Relaxed structures from a DFT study of an O vacancy near the interface of amorphous Al2O3 on amorphous InGaZn4O7

They can include metastable forms and reference structures, such as a clean host or a free molecule. Learned potentials proposed many of the starting structures, and made any amorphous part.

A periodic cell (Al52Ga11In11O154Zn44), relaxed in r2SCAN:
272
Lattice="11 0 0 0 11 0 0 0 25.5228" pbc="T T T"
Al 3.564 1.338 0.027
Zn 0.54 1.332 0.202
Zn 3.393 4.324 0.173
O 8.559 7.723 0.232
O 5.382 3.929 0.296
Al 10.612 4.576 0.314
Zn 5.07 8.651 0.325
Zn 2.265 6.936 0.372
Zn 10.527 7.877 0.435
Ga 6.63 0.502 0.468
O 6.99 9.727 0.572
In 7.55 5.78 0.825
O 3.201 8.833 0.791
Zn 8.587 2.283 1.434
O 5.961 7.165 1.361
O 2.914 5.594 1.523
O 3.897 1.852 1.694
O 10.387 1.539 1.844
O 6.836 1.337 2.105
O 7.712 3.941 2.122
O 10.743 4.491 2.137
O 0.811 7.612 2.107
In 7.715 8.467 2.131
In 5.645 3.151 2.336
Zn 4.44 6.502 2.39
Zn 1.252 5.709 2.597
O 8.546 6.578 2.643
Zn 2.341 8.887 2.62
Zn 10.702 10.89 2.824
O 9.506 9.36 2.978
O 1.646 10.664 3.038
Ga 3.01 0.942 3.058
Zn 0.299 2.789 3.147
O 4.85 4.872 3.357
Zn 10.472 7.711 3.581
O 3.77 7.896 3.622
In 8.919 4.793 3.682
O 6.914 9.565 3.674
Zn 6.295 0.578 3.831
O 2.129 2.442 3.793
O 4.376 10.969 3.811
O 5.441 2.473 4.416
O 1.903 5.468 4.454
Zn 5.211 8.959 4.457
Ga 8.628 10.014 4.623
O 10.194 3.356 4.725
In 3.375 3.857 4.694
O 10.269 0.157 4.813
Zn 5.718 5.753 4.863
O 0.908 8.373 4.875
O 9.93 6.301 5.043
Zn 2.584 7.293 5.082
O 7.541 5.003 5.312
Zn 1.004 10.319 5.268
O 7.644 0.437 5.351
O 6.345 7.386 5.588
Zn 4.315 0.58 5.674
In 0.354 4.826 5.774
O 8.917 8.64 5.812
Zn 9.435 1.578 5.918
Ga 8.12 6.863 5.926
O 4.628 4.651 6.114
O 2.462 0.273 6.16
In 6.44 3.236 6.192
O 5.021 9.773 6.219
In 10.743 7.957 6.641
O 1.841 3.592 6.655
O 3.274 7.72 6.827
Zn 6.63 10.799 6.913
Zn 1.538 1.66 7.021
O 5.41 1.462 7.055
O 8.204 2.467 7.141
Zn 5.377 8.159 7.257
O 0.581 6.171 7.44
O 0.802 9.535 7.422
Zn 2.894 9.62 7.364
O 10.724 1.498 7.588
O 8.754 6.898 7.743
Zn 4.686 5.119 7.994
O 6.252 4.036 8.222
Zn 2.365 6.801 8.224
O 6.757 9.596 8.415
Zn 9.716 2.876 8.536
Ga 1.989 3.843 8.521
O 5.603 6.756 8.546
Zn 4.249 1.191 8.584
Zn 0.077 10.854 8.626
Zn 7.006 2.344 8.787
O 2.577 2.126 8.882
Zn 7.304 5.624 8.858
O 3.868 10.306 8.924
Zn 10.248 5.729 8.952
O 3.12 5.133 9.138
In 8.355 8.512 9.175
O 8.799 4.474 9.335
O 0.405 4.012 9.405
O 9.539 10.15 9.671
O 2.361 7.742 9.845
O 5.707 1.39 9.937
O 8.575 2.047 10.063
Zn 5.704 10.228 10.067
O 10.43 7.164 10.242
O 1.181 10.978 10.246
O 7.534 7.072 10.431
Zn 5.528 7.28 10.403
In 2.857 9.614 10.684
Ga 8.578 0.376 10.806
In 2.161 1.703 10.973
Ga 1.077 7.275 11.043
Ga 8.435 3.683 11.099
Zn 3.474 5.112 11.227
O 4.775 8.845 11.249
O 6.614 3.913 11.338
O 7.209 10.33 11.315
Ga 5.425 2.481 11.383
Zn 0.42 4.404 11.364
Zn 10.801 9.999 11.397
O 3.72 3.19 11.502
Zn 8.986 6.953 11.741
O 3.493 0.317 11.815
O 9.617 4.945 11.826
O 4.946 6.142 11.948
O 1.705 5.781 12.03
O 1.2 8.821 12.032
O 0.74 2.67 12.148
O 9.787 0.432 12.176
O 9.408 8.658 12.638
Zn 6.483 5.311 12.764
O 8.463 2.646 12.869
Zn 4.748 7.847 12.983
Zn 7.75 9.587 13.012
O 5.652 1.624 13.117
Ga 10.196 1.993 13.122
Al 4.135 0.537 13.413
O 8.017 6.239 13.6
Zn 0.021 8.601 13.677
Zn 9.68 5.281 13.779
O 3.014 7.542 13.86
Zn 4.327 3.271 14.05
Al 2.001 6.084 13.995
Ga 7.125 2.425 14.105
Zn 1.591 2.693 14.126
O 6.354 8.321 14.103
O 2.747 4.447 14.195
O 0.212 6.682 14.19
O 3.214 1.673 14.29
O 6.199 4.078 14.32
O 4.24 9.987 14.332
O 0.224 1.239 14.395
O 10.54 3.721 14.363
O 7.229 10.634 14.598
O 1.247 9.618 14.832
Al 2.869 8.92 14.936
Al 7.598 7.32 14.962
Al 5.802 9.764 15.249
Al 0.377 10.997 15.544
O 7.806 1.888 15.754
O 9.075 7.829 15.84
O 1.808 6.019 15.938
Al 8.142 0.181 15.975
Al 5.906 4.779 16.044
O 4.37 5.727 15.985
Al 0.171 6.728 16.021
O 9.728 10.421 15.964
O 4.605 3.265 16.147
Al 10.768 3.771 16.084
Al 2.966 4.476 16.107
O 1.512 3.266 16.22
O 6.876 6.365 16.235
O 5.348 0.167 16.543
O 10.099 5.414 16.538
O 3.198 8.418 16.587
O 6.375 8.899 16.695
O 0.926 0.532 17.044
O 7.395 4.145 16.969
Al 9.746 8.969 16.989
Al 4.851 1.793 17.093
O 0.344 8.187 17.072
O 9.87 2.844 17.211
Al 3.549 6.524 17.401
Al 1.639 2.001 17.487
Al 7.972 2.532 17.519
Al 8.535 5.389 17.487
O 7.75 0.012 17.724
Al 6.46 7.47 17.8
Al 1.93 8.657 17.831
O 3.296 1.52 17.911
O 3.074 4.771 17.885
Al 6.09 10.253 17.975
O 6.176 2.326 18.205
O 5.063 6.561 18.426
O 7.815 6.604 18.569
O 2.454 7.215 18.635
O 9.486 9.423 18.695
O 1.121 2.961 18.871
O 2.196 10.04 18.851
O 9.206 4.577 19.029
O 8.8 1.91 19.084
Al 10.224 3.074 19.066
O 6.029 8.826 19.081
Al 3.316 0.346 19.246
O 5.077 0.117 19.323
Al 8.942 0.146 19.256
Al 2.526 4.192 19.421
Al 5.738 3.095 19.719
O 3.937 3.114 20.018
O 6.495 4.681 20.051
O 1.201 5.29 20.086
Al 8.236 5.576 20.127
Al 5.248 5.938 20.07
Al 9.992 8.499 20.109
O 0.728 8.407 20.189
O 10.646 0.26 20.297
Al 2.079 6.968 20.349
Al 1.162 10.157 20.439
O 9.339 6.969 20.497
O 3.64 5.591 20.638
Al 5.088 8.655 20.572
O 7.751 10.842 20.574
O 2.433 0.443 20.793
Al 6.092 0.373 20.859
O 10.572 3.037 20.887
O 3.371 8.334 20.986
O 5.847 2.082 21.152
O 5.929 7.164 21.187
Al 0.659 4.303 21.412
Al 10.688 1.475 21.688
O 9.486 9.193 21.68
O 5.327 9.993 21.666
Al 4.076 2.661 21.803
O 2.335 3.672 22.012
O 8.503 5.38 22.006
O 1.936 6.645 22.151
Al 9.1 7.158 22.232
Al 8.396 10.557 22.264
O 0.946 10.075 22.378
O 9.166 1.213 22.542
Al 3.343 5.333 22.509
Al 2.307 0.344 22.597
O 3.924 1.154 22.772
O 4.695 4.052 22.785
Al 3.043 8.057 22.767
O 1.013 1.646 22.936
O 6.808 0.379 23.014
O 0.183 4.693 23.036
Al 6.031 7.167 23.051
O 7.726 7.713 23.136
O 4.297 6.806 23.189
O 10.516 7.446 23.244
Al 10.599 9.276 23.349
Al 5.054 10.609 23.366
Al 7.785 1.833 23.513
Al 8.202 4.638 23.533
O 3.277 9.831 23.492
Al 0.895 6.3 23.651
Al 1.54 3.368 23.757
O 8.934 9.924 23.901
Al 5.79 4.033 24.122
O 2.407 5.121 24.125
O 6.67 5.584 24.062
O 5.826 8.83 24.057
O 1.991 7.839 24.241
Al 7.714 8.838 24.575
O 2.954 2.728 24.743
Al 2.109 9.541 24.999
O 5.01 0.403 25.086
O 8.968 4.704 25.146
O 0.284 9.487 25.064
O 7.942 1.57 25.249
O 0.403 3.161 25.2
O 0.341 6.118 25.425
O 2.135 0.293 25.483

A periodic cell (Al52Ga11In11O154Zn44), relaxed in r2SCAN:
272
Lattice="11 0 0 0 11 0 0 0 25.5228" pbc="T T T"
Zn 0.373 0.961 0.086
Al 3.717 1.322 0.141
Zn 2.659 6.819 0.064
Al 10.656 4.413 0.182
O 8.494 7.59 0.184
O 2.359 0.276 0.412
O 5.449 4.103 0.428
Zn 5.184 8.648 0.378
Ga 6.806 0.493 0.453
In 7.347 5.656 0.52
O 7.08 9.7 0.606
Zn 3.31 4.013 0.696
O 3.277 8.721 0.742
Zn 10.296 7.251 0.818
Zn 8.648 2.353 1.401
O 6.02 7.156 1.5
O 2.882 5.613 1.606
O 3.951 2.084 1.738
O 10.427 1.531 1.794
O 10.854 4.415 1.979
O 6.931 1.376 2.081
O 7.78 4.048 2.077
O 0.751 7.614 2.088
In 7.753 8.389 2.151
In 5.779 3.214 2.412
Zn 4.432 6.502 2.437
Zn 2.331 8.85 2.536
Zn 1.232 5.747 2.579
O 9.001 6.691 2.592
Zn 10.711 10.933 2.858
Ga 2.996 0.949 2.985
O 9.495 9.427 2.986
Zn 0.32 2.794 3.099
O 1.659 10.62 3.11
O 4.832 4.872 3.419
In 8.961 4.871 3.65
Zn 10.472 7.769 3.642
O 3.742 7.919 3.627
O 4.404 0.025 3.725
O 6.916 9.534 3.668
Zn 6.354 0.575 3.789
O 2.139 2.437 3.77
O 5.587 2.45 4.413
Zn 5.199 8.978 4.428
O 1.861 5.483 4.465
O 10.215 3.412 4.645
Ga 8.637 10.008 4.628
In 3.324 3.888 4.707
O 10.298 0.168 4.843
Zn 5.694 5.763 4.922
O 0.9 8.367 4.902
Zn 2.575 7.3 5.091
O 9.912 6.298 5.166
Zn 1.059 10.324 5.228
O 7.539 5.024 5.255
O 7.658 0.417 5.361
Zn 4.338 0.612 5.611
O 6.357 7.39 5.621
In 0.333 4.829 5.805
O 8.927 8.649 5.835
Zn 9.44 1.536 5.951
Ga 8.132 6.865 5.969
O 4.618 4.608 6.133
O 2.496 0.289 6.151
In 6.482 3.238 6.181
O 4.992 9.785 6.189
O 1.827 3.587 6.661
In 10.753 7.966 6.68
O 3.292 7.708 6.832
Zn 6.611 10.79 6.898
O 5.42 1.464 7.042
Zn 1.546 1.645 7.026
O 8.242 2.483 7.139
Zn 5.381 8.166 7.258
Zn 2.931 9.629 7.339
O 0.847 9.526 7.448
O 0.598 6.175 7.482
O 10.74 1.49 7.611
O 8.746 6.913 7.788
Zn 4.702 5.103 8.007
O 6.287 4.044 8.207
Zn 2.383 6.808 8.242
O 6.731 9.585 8.401
Ga 1.994 3.838 8.528
Zn 4.257 1.188 8.565
Zn 9.741 2.878 8.553
O 5.605 6.753 8.556
Zn 0.102 10.84 8.637
Zn 7.019 2.346 8.78
O 2.588 2.122 8.894
Zn 7.319 5.634 8.877
O 3.875 10.305 8.927
Zn 10.263 5.734 8.979
O 3.134 5.119 9.146
In 8.326 8.528 9.203
O 0.417 3.997 9.427
O 8.814 4.476 9.35
O 9.55 10.143 9.668
O 5.715 1.392 9.93
O 2.393 7.717 9.882
O 8.58 2.042 10.062
Zn 5.696 10.232 10.067
O 10.452 7.154 10.28
O 1.185 10.972 10.27
Zn 5.522 7.277 10.408
O 7.534 7.071 10.457
In 2.861 9.61 10.685
Ga 8.591 0.371 10.8
In 2.166 1.701 10.985
Ga 8.441 3.678 11.104
Ga 1.099 7.262 11.073
Zn 3.48 5.111 11.226
O 6.619 3.909 11.338
O 4.782 8.847 11.259
O 7.232 10.295 11.286
Ga 5.431 2.475 11.38
Zn 0.426 4.393 11.387
Zn 10.803 9.98 11.413
O 3.729 3.188 11.533
O 3.507 0.314 11.813
O 9.623 4.934 11.844
Zn 9 6.947 11.756
O 4.95 6.136 11.955
O 1.716 5.761 12.05
O 1.213 8.816 12.053
O 9.785 0.42 12.182
O 0.742 2.656 12.174
O 9.422 8.652 12.657
Zn 6.489 5.307 12.766
O 8.466 2.636 12.863
Zn 4.757 7.842 12.987
Zn 7.76 9.582 13.008
O 5.656 1.619 13.116
Ga 10.193 1.977 13.134
Al 4.143 0.523 13.415
O 8.015 6.229 13.617
Zn 0.036 8.583 13.698
Zn 9.67 5.261 13.795
O 3.021 7.516 13.861
Zn 4.314 3.267 14.017
Al 2.007 6.058 14.016
Ga 7.128 2.424 14.1
O 6.367 8.321 14.11
Zn 1.582 2.658 14.159
O 2.721 4.41 14.217
O 0.219 6.657 14.207
O 3.215 1.648 14.299
O 6.202 4.072 14.322
O 4.257 9.971 14.332
O 0.203 1.221 14.42
O 10.515 3.705 14.404
O 7.235 10.651 14.582
O 1.271 9.617 14.842
Al 2.886 8.901 14.927
Al 7.592 7.306 14.983
Al 5.827 9.758 15.25
Al 0.379 10.975 15.566
O 7.833 1.899 15.743
O 9.084 7.778 15.851
Al 8.167 0.188 15.952
Al 5.909 4.772 16.045
O 4.351 5.678 15.988
O 1.812 5.993 15.969
Al 0.163 6.704 16.032
O 9.727 10.38 15.964
O 4.589 3.243 16.114
Al 10.751 3.761 16.122
Al 2.965 4.423 16.127
O 6.815 6.379 16.242
O 1.49 3.245 16.259
O 5.346 0.145 16.544
O 10.111 5.402 16.61
O 3.215 8.364 16.565
O 6.476 8.928 16.696
Al 4.833 1.776 17.042
O 7.409 4.153 16.994
O 0.339 8.182 17.041
Al 9.727 8.933 17.005
O 0.889 0.538 17.072
O 9.846 2.872 17.278
Al 3.52 6.492 17.37
Al 1.608 1.994 17.537
Al 7.97 2.507 17.534
Al 8.55 5.376 17.564
O 7.786 0.09 17.713
Al 6.428 7.479 17.802
Al 1.926 8.598 17.785
O 3.295 1.543 17.911
O 3.085 4.706 17.926
Al 6.141 10.278 17.979
O 6.143 2.337 18.149
O 5.005 6.592 18.418
O 7.806 6.642 18.583
O 2.404 7.145 18.592
O 9.452 9.385 18.711
O 2.263 9.993 18.747
O 1.083 2.959 18.924
Al 10.19 3.121 19.139
O 9.152 4.612 19.143
O 5.965 8.846 19.053
Al 9 0.142 19.245
Al 3.382 0.297 19.162
O 8.81 1.919 19.155
O 5.138 0.157 19.318
Al 2.443 4.184 19.454
Al 5.676 3.144 19.62
O 6.363 4.732 19.952
O 1.128 5.298 20.122
Al 5.119 5.974 20.071
O 0.684 8.341 20.055
O 10.816 0.29 20.164
O 3.885 3.159 20.173
Al 8.08 5.633 20.175
Al 9.946 8.48 20.173
Al 2.014 6.974 20.311
Al 1.265 10.059 20.331
Al 5.007 8.694 20.548
O 7.779 10.798 20.529
O 2.537 0.381 20.687
O 3.498 5.665 20.685
O 9.253 6.983 20.665
Al 6.159 0.388 20.871
O 3.241 8.43 20.883
O 5.995 2.142 21.039
O 10.595 3.105 21.007
O 5.837 7.202 21.138
Al 10.821 1.441 21.549
Al 0.456 4.555 21.542
O 9.684 9.432 21.632
O 5.327 10.015 21.67
Al 4.475 2.669 21.842
O 8.075 5.348 22.023
O 1.753 6.716 22.236
O 1.256 9.791 22.217
Al 8.418 10.53 22.222
Al 2.517 0.236 22.44
Al 9.031 6.896 22.408
O 9.412 1.031 22.497
O 1.907 4.105 22.517
Al 3.248 5.511 22.559
O 4.055 1.197 22.709
O 4.665 4.172 22.727
Al 2.761 8.326 22.679
O 1.213 1.463 22.768
O 10.454 5.29 22.815
O 6.899 0.483 22.904
O 4.125 7.161 23.018
Al 5.921 7.342 23.019
O 7.672 7.802 23.033
Al 8.797 4.288 23.236
Al 10.604 9.498 23.283
O 10.295 7.732 23.404
Al 5.182 10.642 23.402
Al 8.111 1.828 23.457
Al 0.607 6.649 23.65
O 3.328 9.972 23.578
Al 1.665 2.881 23.764
O 8.888 9.971 23.906
O 5.859 8.965 24.083
O 6.219 6.006 24.246
O 1.788 8.02 24.286
Al 5.008 4.764 24.364
O 3.315 5.332 24.488
Al 7.756 8.809 24.548
O 3.06 2.683 24.801
O 0.439 10.195 24.759
O 0.347 2.971 24.943
O 5.158 0.476 25.104
O 8.996 4.674 25.05
Al 2.175 9.674 25.072
O 8.086 1.563 25.215
O 0.471 5.93 25.283

A periodic cell (Al52Ga11In11O154Zn44, charge +1, net moment 1 μB), relaxed in r2SCAN:
272
Lattice="11 0 0 0 11 0 0 0 25.5228" pbc="T T T"
O 2.197 0.29 0.006
Al 3.636 1.298 0.094
Zn 2.6 6.739 0.076
Al 10.711 4.527 0.247
O 8.597 7.751 0.174
Zn 0.498 1.155 0.296
Zn 5.095 8.619 0.369
Ga 6.7 0.569 0.469
O 5.366 4.043 0.47
Zn 10.56 7.908 0.477
O 7.138 9.819 0.577
Zn 3.307 4.011 0.704
In 7.543 5.824 0.663
O 3.197 8.736 0.737
Zn 8.619 2.366 1.427
O 5.974 7.248 1.476
O 2.86 5.606 1.635
O 3.856 1.976 1.719
O 10.383 1.554 1.84
O 10.838 4.461 2.03
O 6.892 1.405 2.087
O 7.772 4.031 2.065
O 0.692 7.674 2.093
In 7.719 8.485 2.14
In 5.752 3.25 2.414
Zn 4.419 6.533 2.442
Zn 1.189 5.822 2.578
O 8.634 6.622 2.571
Zn 2.285 8.878 2.559
O 1.656 10.699 2.924
Zn 10.715 10.916 2.893
O 9.474 9.42 3.004
Ga 2.987 0.989 3.085
Zn 0.293 2.842 3.151
O 4.809 4.907 3.431
Zn 10.405 7.746 3.603
O 3.716 7.959 3.62
In 8.879 4.87 3.68
O 6.887 9.609 3.67
O 4.386 0.052 3.799
Zn 6.331 0.63 3.83
O 2.114 2.487 3.814
O 5.62 2.493 4.4
Zn 5.181 9.005 4.444
O 1.822 5.537 4.466
Ga 8.601 10.033 4.639
O 10.162 3.429 4.677
In 3.28 3.959 4.731
O 10.27 0.193 4.839
Zn 5.671 5.785 4.937
O 0.854 8.41 4.883
O 9.882 6.343 5.072
Zn 2.535 7.358 5.085
O 7.513 5.052 5.32
O 7.65 0.446 5.394
Zn 0.944 10.321 5.39
O 6.319 7.43 5.6
Zn 4.31 0.61 5.673
In 0.296 4.862 5.79
O 8.889 8.674 5.84
Zn 9.41 1.566 5.961
Ga 8.089 6.9 5.957
O 2.454 0.299 6.149
O 4.602 4.625 6.148
In 6.458 3.257 6.207
O 4.979 9.794 6.22
O 1.803 3.624 6.651
In 10.707 7.968 6.672
O 3.258 7.731 6.828
Zn 6.602 10.806 6.923
O 5.4 1.484 7.047
Zn 1.536 1.683 7.022
O 8.222 2.507 7.16
Zn 5.364 8.179 7.269
O 0.797 9.553 7.42
Zn 2.924 9.642 7.355
O 0.56 6.187 7.461
O 10.728 1.502 7.601
O 8.744 6.928 7.765
Zn 4.683 5.115 8.024
O 6.256 4.047 8.235
Zn 2.355 6.816 8.228
O 6.724 9.593 8.413
Ga 1.977 3.858 8.521
O 5.597 6.762 8.548
Zn 4.252 1.211 8.584
Zn 9.735 2.889 8.556
Zn 0.084 10.864 8.646
Zn 7.022 2.363 8.802
O 2.575 2.142 8.88
Zn 7.303 5.636 8.877
O 3.86 10.328 8.932
Zn 10.242 5.739 8.979
O 3.107 5.141 9.147
In 8.323 8.536 9.204
O 0.399 4.011 9.416
O 8.797 4.483 9.351
O 9.544 10.149 9.674
O 5.718 1.391 9.934
O 2.366 7.742 9.856
O 8.589 2.047 10.072
Zn 5.691 10.239 10.075
O 10.444 7.162 10.269
O 1.177 10.977 10.267
O 7.53 7.072 10.447
Zn 5.52 7.282 10.403
In 2.854 9.615 10.688
Ga 8.587 0.375 10.809
In 2.167 1.703 10.972
Ga 8.443 3.682 11.109
Ga 1.093 7.266 11.061
Zn 3.48 5.108 11.222
O 6.62 3.904 11.342
O 4.774 8.848 11.252
O 7.228 10.298 11.292
Ga 5.431 2.475 11.382
Zn 0.429 4.397 11.377
Zn 10.8 9.979 11.415
O 3.728 3.186 11.52
Zn 8.995 6.942 11.746
O 3.504 0.319 11.811
O 9.629 4.938 11.837
O 4.95 6.134 11.945
O 1.718 5.767 12.042
O 1.212 8.814 12.052
O 9.779 0.412 12.195
O 0.744 2.66 12.159
O 9.423 8.639 12.656
Zn 6.486 5.305 12.76
O 8.475 2.64 12.868
Zn 4.757 7.839 12.976
Zn 7.766 9.575 13.003
O 5.658 1.616 13.116
Ga 10.202 1.977 13.126
Al 4.142 0.522 13.412
O 8.02 6.217 13.604
Zn 0.036 8.564 13.693
Zn 9.681 5.262 13.787
O 3.031 7.512 13.861
Zn 4.331 3.254 14.019
Al 2.023 6.054 14
Ga 7.134 2.417 14.096
Zn 1.598 2.668 14.129
O 6.363 8.303 14.103
O 2.744 4.412 14.21
O 0.241 6.644 14.218
O 3.221 1.648 14.303
O 6.21 4.065 14.32
O 4.255 9.968 14.323
O 0.227 1.23 14.407
O 10.535 3.707 14.387
O 7.231 10.63 14.582
O 1.269 9.599 14.839
Al 2.89 8.898 14.923
Al 7.599 7.295 14.963
Al 5.819 9.739 15.237
Al 0.396 10.976 15.54
O 7.829 1.883 15.744
O 9.083 7.79 15.823
Al 8.165 0.174 15.942
O 9.74 10.395 15.941
Al 5.925 4.753 16.039
O 4.381 5.676 15.987
O 1.85 5.986 15.982
Al 0.204 6.679 16.039
O 4.61 3.231 16.125
Al 10.767 3.748 16.102
Al 2.99 4.416 16.114
O 1.509 3.242 16.248
O 6.87 6.349 16.244
O 5.342 0.138 16.543
O 10.121 5.392 16.594
O 3.231 8.375 16.567
O 6.434 8.897 16.688
Al 9.756 8.935 16.948
O 7.411 4.126 16.99
O 0.923 0.507 17.053
Al 4.848 1.767 17.063
O 0.354 8.159 17.054
O 9.872 2.839 17.251
Al 3.542 6.476 17.373
Al 1.629 1.973 17.501
Al 7.984 2.498 17.522
Al 8.543 5.371 17.522
O 7.773 0.043 17.703
Al 6.446 7.456 17.791
Al 1.951 8.601 17.785
O 3.304 1.532 17.93
O 3.12 4.689 17.914
Al 6.119 10.247 17.956
O 6.164 2.309 18.183
O 5.04 6.558 18.424
O 7.808 6.607 18.582
O 2.437 7.15 18.6
O 9.479 9.38 18.654
O 2.237 9.985 18.788
O 1.114 2.91 18.912
O 8.825 1.889 19.126
Al 10.217 3.084 19.1
O 9.176 4.567 19.1
O 5.989 8.828 19.057
Al 8.974 0.115 19.207
Al 3.348 0.295 19.195
O 5.107 0.126 19.317
Al 2.505 4.122 19.424
Al 5.729 3.103 19.67
O 6.445 4.686 20.015
Al 10.002 8.435 20.043
O 1.206 5.241 20.093
Al 8.156 5.595 20.148
Al 5.206 5.945 20.074
O 0.731 8.329 20.132
O 10.739 0.207 20.204
O 3.933 3.112 20.187
Al 2.079 6.92 20.315
Al 1.228 10.059 20.372
O 9.361 6.917 20.523
O 7.766 10.784 20.512
Al 5.05 8.652 20.552
O 2.491 0.351 20.74
O 3.591 5.621 20.675
Al 6.129 0.343 20.826
O 3.281 8.381 20.922
O 10.62 3.054 20.972
O 6.009 2.088 21.103
O 5.918 7.18 21.146
Al 0.598 4.428 21.496
Al 10.805 1.4 21.559
O 9.514 9.174 21.602
O 5.339 9.984 21.669
Al 4.461 2.643 21.889
O 8.232 5.508 22.067
O 1.845 6.606 22.201
Al 8.979 7.292 22.198
Al 8.403 10.463 22.174
O 1.031 9.95 22.317
O 9.321 1.066 22.435
O 2.09 3.961 22.415
Al 2.446 0.234 22.503
Al 3.348 5.407 22.539
O 4.014 1.162 22.742
Al 2.926 8.172 22.697
O 1.139 1.486 22.828
O 4.787 4.133 22.778
O 10.726 5.04 22.899
O 6.886 0.392 22.959
O 4.241 7.032 23.015
O 7.634 7.967 23.032
Al 5.987 7.301 23.065
Al 9.031 4.572 23.284
O 10.326 7.605 23.332
Al 10.614 9.389 23.363
Al 5.128 10.589 23.398
Al 8.045 1.677 23.471
O 3.298 9.872 23.494
Al 0.67 6.543 23.585
Al 1.664 2.907 23.778
O 8.962 10.007 23.867
O 5.809 8.951 24.132
O 1.883 7.913 24.178
O 6.343 5.993 24.33
Al 5.076 4.783 24.427
O 3.347 5.3 24.478
Al 7.746 8.923 24.587
O 3.05 2.704 24.805
O 0.389 3.054 25.017
Al 2.117 9.545 25.026
O 5.076 0.431 25.103
O 9.058 4.712 25.06
O 0.287 9.621 25.077
O 7.956 1.702 25.195
O 0.532 6.016 25.293
